Relaxed structures from a DFT study of atomic P adsorbed on Si-terminated TaSi2(10-12)

They can include metastable forms and reference structures, such as a clean host or a free molecule. Learned potentials proposed many of the starting structures, and made any amorphous part.

A slab (PSi60Ta27), relaxed in rev-vdW-DF2 with the first 45 atoms held:
88
Lattice="14.3049 0 0 -4.6427 10.6756 0 0 0 22.5" pbc="T T F"
Si 10.787 1.638 6
Si 6.519 2.264 6.038
Si -0.298 5.197 6
Si 9.74 5.822 6.038
Si 2.923 8.755 6
Si -1.344 9.381 6.038
Si 13.721 0.529 6.488
Si 2.636 4.087 6.488
Si 5.857 7.646 6.488
Ta 8.317 0.564 6.88
Si 4.068 1.101 6.86
Ta 11.538 4.123 6.88
Si 7.289 4.66 6.86
Ta 0.454 7.681 6.88
Si 10.509 8.218 6.86
Ta 0.257 3.004 7.31
Ta 3.478 6.563 7.31
Ta 6.698 10.121 7.31
Ta 1.67 0.107 7.74
Ta 4.891 3.665 7.74
Ta 8.112 7.224 7.74
Si 9.069 3.049 7.759
Si -2.015 6.607 7.759
Si 1.205 10.166 7.759
Si 12.182 1.921 8.132
Si 1.098 5.48 8.132
Si 4.319 9.038 8.132
Si 6.761 2.045 8.581
Si 2.493 2.671 8.62
Si 9.981 5.604 8.581
Si 5.714 6.229 8.62
Si -1.103 9.162 8.581
Si 8.935 9.788 8.62
Si 9.695 0.936 9.069
Si -1.389 4.494 9.069
Si 1.831 8.053 9.069
Si 0.042 1.508 9.442
Si 3.263 5.067 9.442
Si 6.483 8.625 9.442
Ta 4.291 0.971 9.461
Ta 7.512 4.53 9.461
Ta 10.733 8.088 9.461
Ta 10.536 3.411 9.891
Ta -0.548 6.97 9.891
Ta 2.672 10.528 9.891
Ta 11.944 0.508 10.286
Si 5.048 3.438 10.316
Ta 0.869 4.07 10.3
Si 8.263 6.998 10.309
Ta 4.088 7.629 10.3
Si -2.814 10.568 10.344
Si 8.18 2.322 10.694
Si 11.401 5.878 10.688
Si 0.326 9.426 10.689
Si 2.722 2.454 11.225
Si 12.778 3.06 11.156
Si 1.691 6.637 11.169
Si 4.915 10.197 11.17
Si 5.919 6.013 11.26
Si 9.145 9.588 11.27
Si 5.667 1.332 11.706
Si 8.871 4.904 11.706
Si -2.212 8.481 11.704
Ta 3.499 4.967 12.027
Ta 6.73 8.524 12.025
Ta 0.285 1.406 12.076
Si 10.404 1.923 12.207
Si -0.694 5.496 12.194
Si 2.54 9.041 12.209
Ta 3.335 0.236 12.439
Ta 6.552 3.782 12.386
Ta 9.769 7.315 12.38
Ta 7.919 0.915 12.839
Ta 11.135 4.473 12.83
Ta 0.051 8.038 12.835
Si 12.19 0.285 12.916
Si 1.063 3.893 12.932
Si 4.344 7.382 12.942
Si 4.21 2.69 13.199
Si 7.379 6.211 13.235
Si -3.787 9.608 13.356
Si 12.822 2.707 13.58
Si 8.876 3.311 13.62
Si 1.694 6.232 13.582
Si -2.204 6.853 13.627
Si 4.907 9.765 13.573
Si 1.024 10.426 13.632
P 1.616 0.782 14.242

A slab (PSi60Ta27), relaxed in rev-vdW-DF2 with the first 45 atoms held:
88
Lattice="14.3049 0 0 -4.6427 10.6756 0 0 0 22.5" pbc="T T F"
Si 10.787 1.638 6
Si 6.519 2.264 6.038
Si -0.298 5.197 6
Si 9.74 5.822 6.038
Si 2.923 8.755 6
Si -1.344 9.381 6.038
Si 13.721 0.529 6.488
Si 2.636 4.087 6.488
Si 5.857 7.646 6.488
Ta 8.317 0.564 6.88
Si 4.068 1.101 6.86
Ta 11.538 4.123 6.88
Si 7.289 4.66 6.86
Ta 0.454 7.681 6.88
Si 10.509 8.218 6.86
Ta 0.257 3.004 7.31
Ta 3.478 6.563 7.31
Ta 6.698 10.121 7.31
Ta 1.67 0.107 7.74
Ta 4.891 3.665 7.74
Ta 8.112 7.224 7.74
Si 9.069 3.049 7.759
Si -2.015 6.607 7.759
Si 1.205 10.166 7.759
Si 12.182 1.921 8.132
Si 1.098 5.48 8.132
Si 4.319 9.038 8.132
Si 6.761 2.045 8.581
Si 2.493 2.671 8.62
Si 9.981 5.604 8.581
Si 5.714 6.229 8.62
Si -1.103 9.162 8.581
Si 8.935 9.788 8.62
Si 9.695 0.936 9.069
Si -1.389 4.494 9.069
Si 1.831 8.053 9.069
Si 0.042 1.508 9.442
Si 3.263 5.067 9.442
Si 6.483 8.625 9.442
Ta 4.291 0.971 9.461
Ta 7.512 4.53 9.461
Ta 10.733 8.088 9.461
Ta 10.536 3.411 9.891
Ta -0.548 6.97 9.891
Ta 2.672 10.528 9.891
Ta 11.954 0.52 10.3
Si 5.048 3.439 10.316
Ta 0.862 4.075 10.298
Si 8.266 7.016 10.314
Ta 4.095 7.632 10.326
Si -2.814 10.557 10.31
Si 8.175 2.319 10.698
Si 11.402 5.886 10.695
Si 0.313 9.441 10.697
Si 2.687 2.442 11.249
Si 12.781 3.083 11.162
Si 1.68 6.643 11.17
Si 9.15 9.567 11.243
Si 4.902 10.17 11.21
Si 5.921 6.022 11.29
Si 5.652 1.358 11.729
Si 8.876 4.896 11.687
Si -2.222 8.484 11.718
Ta 0.27 1.399 12.036
Ta 3.476 4.94 11.999
Ta 6.741 8.534 11.991
Si 10.387 1.971 12.173
Si -0.701 5.49 12.196
Si 2.512 9.073 12.23
Ta 3.319 0.227 12.39
Ta 6.537 3.784 12.394
Ta 9.771 7.333 12.39
Ta 7.931 0.923 12.843
Ta 11.124 4.491 12.839
Ta 0.038 8.036 12.838
Si 12.175 0.376 12.931
Si 1.113 3.845 12.934
Si 4.061 7.322 12.985
Si 4.135 2.662 13.233
Si 7.383 6.306 13.3
Si -3.742 9.765 13.253
Si 12.832 2.753 13.579
Si 8.857 3.325 13.635
Si 1.693 6.213 13.586
Si -2.221 6.89 13.625
Si 0.998 10.441 13.646
Si 5.313 10.113 13.686
P 5.73 7.893 14.368

A slab (PSi60Ta27), relaxed in rev-vdW-DF2 with the first 45 atoms held:
88
Lattice="14.3049 0 0 -4.6427 10.6756 0 0 0 22.5" pbc="T T F"
Si 10.787 1.638 6
Si 6.519 2.264 6.038
Si -0.298 5.197 6
Si 9.74 5.822 6.038
Si 2.923 8.755 6
Si -1.344 9.381 6.038
Si 13.721 0.529 6.488
Si 2.636 4.087 6.488
Si 5.857 7.646 6.488
Ta 8.317 0.564 6.88
Si 4.068 1.101 6.86
Ta 11.538 4.123 6.88
Si 7.289 4.66 6.86
Ta 0.454 7.681 6.88
Si 10.509 8.218 6.86
Ta 0.257 3.004 7.31
Ta 3.478 6.563 7.31
Ta 6.698 10.121 7.31
Ta 1.67 0.107 7.74
Ta 4.891 3.665 7.74
Ta 8.112 7.224 7.74
Si 9.069 3.049 7.759
Si -2.015 6.607 7.759
Si 1.205 10.166 7.759
Si 12.182 1.921 8.132
Si 1.098 5.48 8.132
Si 4.319 9.038 8.132
Si 6.761 2.045 8.581
Si 2.493 2.671 8.62
Si 9.981 5.604 8.581
Si 5.714 6.229 8.62
Si -1.103 9.162 8.581
Si 8.935 9.788 8.62
Si 9.695 0.936 9.069
Si -1.389 4.494 9.069
Si 1.831 8.053 9.069
Si 0.042 1.508 9.442
Si 3.263 5.067 9.442
Si 6.483 8.625 9.442
Ta 4.291 0.971 9.461
Ta 7.512 4.53 9.461
Ta 10.733 8.088 9.461
Ta 10.536 3.411 9.891
Ta -0.548 6.97 9.891
Ta 2.672 10.528 9.891
Ta 11.949 0.515 10.3
Si 5.047 3.442 10.309
Ta 0.863 4.07 10.301
Si 8.268 6.999 10.311
Ta 4.087 7.631 10.305
Si -2.807 10.562 10.316
Si 8.176 2.329 10.693
Si 11.395 5.883 10.697
Si 0.304 9.452 10.736
Si 2.711 2.455 11.229
Si 12.78 3.077 11.173
Si 1.699 6.632 11.183
Si 9.137 9.572 11.234
Si 4.915 10.192 11.162
Si 5.926 6.021 11.258
Si 5.631 1.355 11.733
Si 8.863 4.921 11.718
Si -2.211 8.475 11.681
Ta 0.29 1.405 12.019
Ta 3.518 4.968 12.017
Ta 6.733 8.526 12.022
Si 10.405 1.924 12.201
Si -0.654 5.456 12.209
Si 2.512 9.037 12.183
Ta 6.536 3.791 12.392
Ta 9.762 7.349 12.39
Ta 3.303 0.233 12.472
Ta 7.93 0.926 12.83
Ta 11.131 4.454 12.834
Si 12.211 0.261 12.941
Si 1.16 3.775 12.95
Si 4.338 7.4 12.947
Ta 0.038 8 12.86
Si 4.109 2.72 13.24
Si 7.358 6.231 13.247
Si -3.748 9.786 13.23
Si 12.755 2.632 13.576
Si 8.868 3.313 13.616
Si 1.661 6.14 13.591
Si -2.245 6.822 13.559
Si 4.943 9.793 13.562
Si 1.141 10.493 13.738
P -0.695 9.668 14.633

A slab (PSi60Ta27), relaxed in rev-vdW-DF2 with the first 45 atoms held:
88
Lattice="14.3049 0 0 -4.6427 10.6756 0 0 0 22.5" pbc="T T F"
Si 10.787 1.638 6
Si 6.519 2.264 6.038
Si -0.298 5.197 6
Si 9.74 5.822 6.038
Si 2.923 8.755 6
Si -1.344 9.381 6.038
Si 13.721 0.529 6.488
Si 2.636 4.087 6.488
Si 5.857 7.646 6.488
Ta 8.317 0.564 6.88
Si 4.068 1.101 6.86
Ta 11.538 4.123 6.88
Si 7.289 4.66 6.86
Ta 0.454 7.681 6.88
Si 10.509 8.218 6.86
Ta 0.257 3.004 7.31
Ta 3.478 6.563 7.31
Ta 6.698 10.121 7.31
Ta 1.67 0.107 7.74
Ta 4.891 3.665 7.74
Ta 8.112 7.224 7.74
Si 9.069 3.049 7.759
Si -2.015 6.607 7.759
Si 1.205 10.166 7.759
Si 12.182 1.921 8.132
Si 1.098 5.48 8.132
Si 4.319 9.038 8.132
Si 6.761 2.045 8.581
Si 2.493 2.671 8.62
Si 9.981 5.604 8.581
Si 5.714 6.229 8.62
Si -1.103 9.162 8.581
Si 8.935 9.788 8.62
Si 9.695 0.936 9.069
Si -1.389 4.494 9.069
Si 1.831 8.053 9.069
Si 0.042 1.508 9.442
Si 3.263 5.067 9.442
Si 6.483 8.625 9.442
Ta 4.291 0.971 9.461
Ta 7.512 4.53 9.461
Ta 10.733 8.088 9.461
Ta 10.536 3.411 9.891
Ta -0.548 6.97 9.891
Ta 2.672 10.528 9.891
Ta 11.949 0.507 10.328
Si 5.051 3.447 10.307
Ta 0.867 4.081 10.295
Si 8.267 7.011 10.318
Ta 4.073 7.634 10.297
Si -2.824 10.556 10.309
Si 8.175 2.322 10.691
Si 11.405 5.879 10.691
Si 0.313 9.438 10.693
Si 2.71 2.462 11.244
Si 12.778 3.074 11.155
Si 1.688 6.633 11.158
Si 4.914 10.19 11.209
Si 5.907 6.028 11.273
Si 9.152 9.571 11.253
Si 5.638 1.363 11.71
Si 8.867 4.914 11.7
Si -2.218 8.479 11.717
Ta 0.307 1.425 12.015
Ta 3.497 4.969 12.031
Ta 6.716 8.523 12.042
Si 10.354 1.949 12.201
Si -0.685 5.512 12.2
Si 2.478 9.042 12.156
Ta 3.32 0.229 12.383
Ta 6.545 3.788 12.377
Ta 9.784 7.33 12.384
Ta 7.89 0.919 12.835
Ta 11.133 4.491 12.839
Ta 0.043 8.039 12.839
Si 1.128 3.916 12.921
Si 4.301 7.468 12.945
Si 12.301 0.583 12.978
Si 4.144 2.667 13.236
Si 7.379 6.197 13.241
Si -3.706 9.796 13.246
Si -1.232 2.99 13.582
Si 8.862 3.333 13.633
Si 1.797 6.343 13.58
Si -2.219 6.883 13.633
Si 0.995 10.436 13.628
Si 4.868 9.77 13.704
P 7.053 9.641 14.36

A slab (PSi60Ta27), relaxed in rev-vdW-DF2 with the first 45 atoms held:
88
Lattice="14.3049 0 0 -4.6427 10.6756 0 0 0 22.5" pbc="T T F"
Si 10.787 1.638 6
Si 6.519 2.264 6.038
Si -0.298 5.197 6
Si 9.74 5.822 6.038
Si 2.923 8.755 6
Si -1.344 9.381 6.038
Si 13.721 0.529 6.488
Si 2.636 4.087 6.488
Si 5.857 7.646 6.488
Ta 8.317 0.564 6.88
Si 4.068 1.101 6.86
Ta 11.538 4.123 6.88
Si 7.289 4.66 6.86
Ta 0.454 7.681 6.88
Si 10.509 8.218 6.86
Ta 0.257 3.004 7.31
Ta 3.478 6.563 7.31
Ta 6.698 10.121 7.31
Ta 1.67 0.107 7.74
Ta 4.891 3.665 7.74
Ta 8.112 7.224 7.74
Si 9.069 3.049 7.759
Si -2.015 6.607 7.759
Si 1.205 10.166 7.759
Si 12.182 1.921 8.132
Si 1.098 5.48 8.132
Si 4.319 9.038 8.132
Si 6.761 2.045 8.581
Si 2.493 2.671 8.62
Si 9.981 5.604 8.581
Si 5.714 6.229 8.62
Si -1.103 9.162 8.581
Si 8.935 9.788 8.62
Si 9.695 0.936 9.069
Si -1.389 4.494 9.069
Si 1.831 8.053 9.069
Si 0.042 1.508 9.442
Si 3.263 5.067 9.442
Si 6.483 8.625 9.442
Ta 4.291 0.971 9.461
Ta 7.512 4.53 9.461
Ta 10.733 8.088 9.461
Ta 10.536 3.411 9.891
Ta -0.548 6.97 9.891
Ta 2.672 10.528 9.891
Ta 11.945 0.516 10.301
Si 5.049 3.441 10.312
Ta 0.873 4.068 10.304
Si 8.269 7.001 10.311
Ta 4.084 7.625 10.296
Si -2.82 10.563 10.312
Si 8.173 2.325 10.698
Si 11.401 5.887 10.697
Si 0.318 9.43 10.693
Si 12.776 3.093 11.173
Si 1.688 6.635 11.171
Si 9.139 9.572 11.239
Si 4.917 10.199 11.176
Si 2.71 2.447 11.308
Si 5.925 6.021 11.259
Si 5.634 1.338 11.722
Si 8.876 4.925 11.711
Si -2.217 8.482 11.716
Ta 0.276 1.411 12.016
Ta 3.504 4.976 12.022
Ta 6.733 8.526 12.027
Si 10.407 1.919 12.204
Si -0.692 5.478 12.213
Si 2.552 9.03 12.189
Ta 6.564 3.792 12.372
Ta 9.772 7.348 12.381
Ta 3.316 0.208 12.46
Ta 7.913 0.906 12.841
Ta 11.133 4.48 12.838
Ta 0.063 8.047 12.836
Si 12.221 0.26 12.945
Si 1.111 3.83 12.948
Si 4.347 7.372 12.931
Si 7.374 6.221 13.244
Si 4.238 2.783 13.304
Si -3.785 9.788 13.252
Si 12.751 2.638 13.575
Si 8.877 3.307 13.609
Si 1.699 6.225 13.583
Si -2.199 6.886 13.63
Si 4.896 9.751 13.574
Si 0.98 10.466 13.73
P 3.908 1.108 14.757
